Relaxed structures: amorphous Ti85Nb15 oxide

A learned potential made each cell by melting and quenching, and DFT then relaxed it at 0 K.

A cell of the glass, with its volume free (Nb6O69Ti27), relaxed in r2SCAN+rVV10:
102
Lattice="10.5028 0 0 0 10.5028 0 0 0 10.5028" pbc="T T T"
O 5.166 1.923 0.086
Ti 9.435 0.658 0.21
Nb 3.006 6.227 0.151
O 8.286 7.683 0.167
Ti 8.383 3.359 0.258
O 3.979 4.686 0.446
O 7.621 1.482 0.471
Ti 1.665 9.589 0.481
O 6.285 9.513 0.7
Ti 9.84 6.806 0.762
O 1.285 6.036 0.933
O 10.081 2.195 1.01
O 6.669 4.088 1
O 9.125 5.106 1.049
O 2.507 2.276 1.333
O 5.94 6.884 1.453
O 0.419 8.342 1.489
Ti 4.24 1.888 1.714
O 9.004 10.086 1.756
O 3.261 7.135 2.037
O 1.308 0.069 2.108
Ti 7.095 9.523 2.314
Nb 1.031 2.155 2.462
O 8.302 3.19 2.466
O 0.681 3.962 2.499
O 4.345 0.515 2.756
O 5.019 3.141 2.791
O 7.935 8.009 2.793
Ti 6.493 4.14 2.883
Ti 9.523 4.643 2.865
O 10.048 6.518 2.882
Ti 1.474 6.848 2.857
Ti 4.898 7.246 2.974
Ti 10.424 9.655 2.999
O 5.548 8.898 3.322
O 6.981 0.561 3.433
O 10.032 1.077 3.525
O 7.87 5.47 3.703
O 5.362 5.609 3.836
O 1.452 8.455 3.758
Ti 8.277 1.682 4.046
O 1.905 2.06 4.162
O 1.632 5.655 4.183
Ti 8.46 7.356 4.402
Ti 5.047 0.205 4.502
O 7.128 3.176 4.561
O 9.474 9.045 4.633
O 9.764 3.971 4.658
O 3.85 7.44 4.79
O 3.411 10.168 5.091
Ti 8.055 4.522 5.448
O 6.947 7.427 5.355
Ti 2.446 8.687 5.438
O 8.491 0.925 5.637
O 5.125 1.674 5.598
Ti 0.51 5.33 5.627
O 9.316 6.17 5.708
O 1.025 10.2 5.684
Nb 4.912 6.039 5.808
Ti 1.542 1.566 5.866
O 5.875 9.736 5.903
O 1.201 7.236 6.069
O 1.086 3.521 6.307
O 3.509 4.984 6.295
Ti 9.7 10.183 6.294
O 6.555 5.056 6.54
Ti 6.522 8.513 6.909
O 2.871 2.105 6.971
O 8.699 3.815 7.034
O 10.489 1.386 7.074
O 8.269 9.21 7.13
O 5.084 7.232 7.187
Ti 4.783 1.634 7.384
O 2.771 8.461 7.406
O 0.775 5.412 7.538
Nb 2.453 3.97 7.755
O 0.007 8.818 7.75
O 4.021 0.121 8
Nb 1.252 7.294 8.006
Ti 10.095 2.993 8.065
O 6.356 1.172 8.233
Ti 7.634 4.992 8.319
O 7.694 7.067 8.316
O 4.33 3.389 8.416
O 2.703 5.787 8.815
Ti 8.962 8.399 8.787
O 5.911 9.009 8.848
O 1.267 3.26 8.969
Ti 3.798 9.124 8.975
O 7.013 3.443 9.179
O 9.221 2.072 9.276
O 9.122 4.582 9.274
O 10.295 7.078 9.432
O 6.098 5.641 9.476
O 8.346 10.04 9.52
Ti 6.63 0.4 9.828
O 2.078 8.11 9.75
Ti 5.365 3.726 10.013
O 0.469 10.399 9.986
O 4.379 7.547 10.084
Nb 6.333 7.403 10.153
O 3.343 10.115 10.477
